Relaxed surfaces of HfPbTi2C2 (P63/mmc)

Miller indices refer to the conventional cell with roughly a = 3.2 Å, c = 18.9 Å. A slab's termination, or an adsorbate's site, needn't be the most stable one. Unless it was free, the lattice is the bulk crystal's, which may come from another functional.

A (1 0 -1 13) slab (32 C, 16 Hf, 16 Pb and 32 Ti atoms), relaxed in r2SCAN with the first 57 atoms held:
96
Lattice="3.2386 0 0 1.6193 41.2133 0 0 0 30.3803" pbc="T T F"
C 3.239 0.032 11.881
Hf 3.239 23.359 12.03
C 1.619 5.473 12.18
C 3.239 25.666 12.398
Ti 3.239 6.771 12.639
Hf 1.619 1.512 12.684
Ti 1.619 37.465 12.73
Ti 1.619 16.445 12.948
Pb 3.239 11.195 13.011
C 1.619 18.57 12.97
C 3.239 38.763 13.188
Hf 1.619 20.878 13.338
C 3.239 2.992 13.488
C 1.619 23.185 13.706
Ti 1.619 25.31 13.728
Pb 3.239 30.561 13.665
Ti 1.619 4.29 13.946
Ti 3.239 34.984 14.037
Hf 1.619 40.244 13.992
Pb 1.619 8.713 14.319
Ti 3.239 13.964 14.255
C 3.239 16.089 14.277
C 1.619 36.282 14.495
Hf 3.239 18.396 14.645
C 1.619 0.511 14.795
C 3.239 20.704 15.013
Ti 3.239 22.829 15.036
Pb 1.619 28.079 14.972
Ti 3.239 1.809 15.254
Ti 1.619 32.503 15.345
Hf 3.239 37.762 15.299
Pb 3.239 6.232 15.626
Ti 1.619 11.482 15.563
C 1.619 13.608 15.585
C 3.239 33.801 15.803
Hf 1.619 15.915 15.953
C 1.619 39.243 16.103
C 1.619 18.222 16.321
Ti 1.619 20.348 16.343
Pb 3.239 25.598 16.28
Hf 1.619 35.281 16.607
Ti 3.239 40.541 16.561
Ti 3.239 30.021 16.652
Pb 1.619 3.751 16.933
Ti 3.239 9.001 16.87
C 3.239 11.126 16.892
C 1.619 31.319 17.11
Hf 3.239 13.434 17.26
C 3.239 36.761 17.41
C 3.239 15.741 17.628
Pb 1.619 23.117 17.587
Ti 3.239 17.866 17.65
Hf 3.239 32.8 17.914
Ti 1.619 38.059 17.868
Pb 3.239 1.269 18.241
C 1.619 8.645 18.2
Hf 1.619 10.952 18.568
Ti 3.239 6.173 7.578
Ti 1.619 25.889 7.862
C 1.619 7.403 7.954
Ti 1.619 3.697 8.838
Hf 3.239 8.867 8.846
Ti 3.239 23.828 9.045
C 3.239 25.987 9.072
C 3.239 4.942 9.253
C 1.619 10.409 9.512
Hf 1.619 6.446 10.105
Ti 3.239 1.211 10.153
Ti 3.239 11.513 10.177
Ti 1.619 21.417 10.36
C 1.619 23.492 10.379
C 1.619 2.476 10.525
Hf 1.619 25.718 10.784
C 3.239 7.92 10.855
Hf 3.239 3.992 11.393
Ti 1.619 9.193 11.359
Pb 1.619 13.936 11.375
Ti 3.239 39.968 11.468
C 3.239 21.016 11.629
Ti 3.239 18.931 11.688
C 1.619 34.242 18.716
C 1.619 13.263 18.939
Ti 1.619 15.385 18.96
Ti 3.239 35.543 19.125
Pb 3.239 20.736 19.195
Hf 3.239 8.56 19.809
Pb 3.239 39.997 19.956
C 3.239 10.778 20.183
Ti 3.239 12.901 20.271
Pb 1.619 18.15 20.446
Pb 1.619 37.339 21.029
C 1.619 8.314 21.528
Ti 1.619 10.499 21.52
Pb 3.239 15.554 21.792
Ti 3.239 8.439 22.741
Pb 1.619 12.946 23.162

A (10-17) slab (24 C, 12 Hf, 12 Pb and 24 Ti atoms), relaxed in r2SCAN with the first 29 atoms held:
72
Lattice="3.2386 0 0 1.6193 27.4692 0 0 0 27.7506" pbc="T T F"
C 3.239 17.803 11.566
Ti 3.239 2.359 11.825
Hf 1.619 19.451 11.914
Ti 1.619 9.073 12.003
C 3.239 21.099 12.261
Ti 1.619 22.474 12.33
Pb 1.619 12.082 12.404
C 1.619 7.03 12.588
Hf 1.619 4.714 12.894
C 1.619 2.397 13.201
Pb 3.239 24.814 13.385
Ti 3.239 14.423 13.459
C 1.619 15.798 13.528
Ti 1.619 0.354 13.786
Hf 3.239 17.446 13.875
Ti 3.239 7.069 13.964
C 1.619 19.094 14.223
Ti 3.239 20.469 14.291
Pb 3.239 10.078 14.366
C 3.239 5.025 14.55
Hf 3.239 2.709 14.856
C 3.239 0.393 15.162
Pb 1.619 22.81 15.346
Ti 1.619 12.418 15.421
C 3.239 13.793 15.489
Ti 1.619 25.819 15.748
Hf 1.619 15.441 15.837
Ti 1.619 5.064 15.926
C 3.239 17.09 16.184
Pb 3.239 3.526 7.093
Ti 1.619 20.433 7.649
C 3.239 21.712 7.663
Ti 3.239 6.212 8.037
Hf 1.619 23.377 8.101
C 3.239 25.033 8.276
Ti 1.619 26.269 8.611
C 1.619 10.828 8.849
Hf 1.619 8.73 9.041
Pb 1.619 1.426 9.079
C 1.619 6.377 9.287
Ti 3.239 18.387 9.584
C 1.619 19.724 9.601
Ti 1.619 4.319 9.846
Ti 3.239 11.158 9.865
Hf 3.239 21.424 9.993
Pb 3.239 14.253 10.17
C 1.619 23.054 10.299
Ti 3.239 24.431 10.414
C 3.239 9.009 10.618
Hf 3.239 6.694 10.954
C 3.239 4.364 11.235
Pb 1.619 26.917 11.368
Ti 1.619 16.414 11.526
Ti 1.619 18.488 16.222
C 1.619 3.045 16.499
Pb 1.619 8.064 16.585
Hf 1.619 0.72 16.793
C 3.239 25.88 17.134
Ti 3.239 10.615 17.2
C 1.619 11.852 17.559
Pb 3.239 20.639 17.595
Hf 3.239 13.509 17.722
Ti 3.239 3.103 17.874
Ti 3.239 23.734 17.888
Ti 3.239 16.487 18.14
C 1.619 15.182 18.151
C 3.239 1.046 18.462
Pb 3.239 6.056 18.661
Hf 1.619 26.161 18.715
C 1.619 24.061 18.904
Ti 1.619 1.194 19.71
Pb 1.619 3.894 20.596
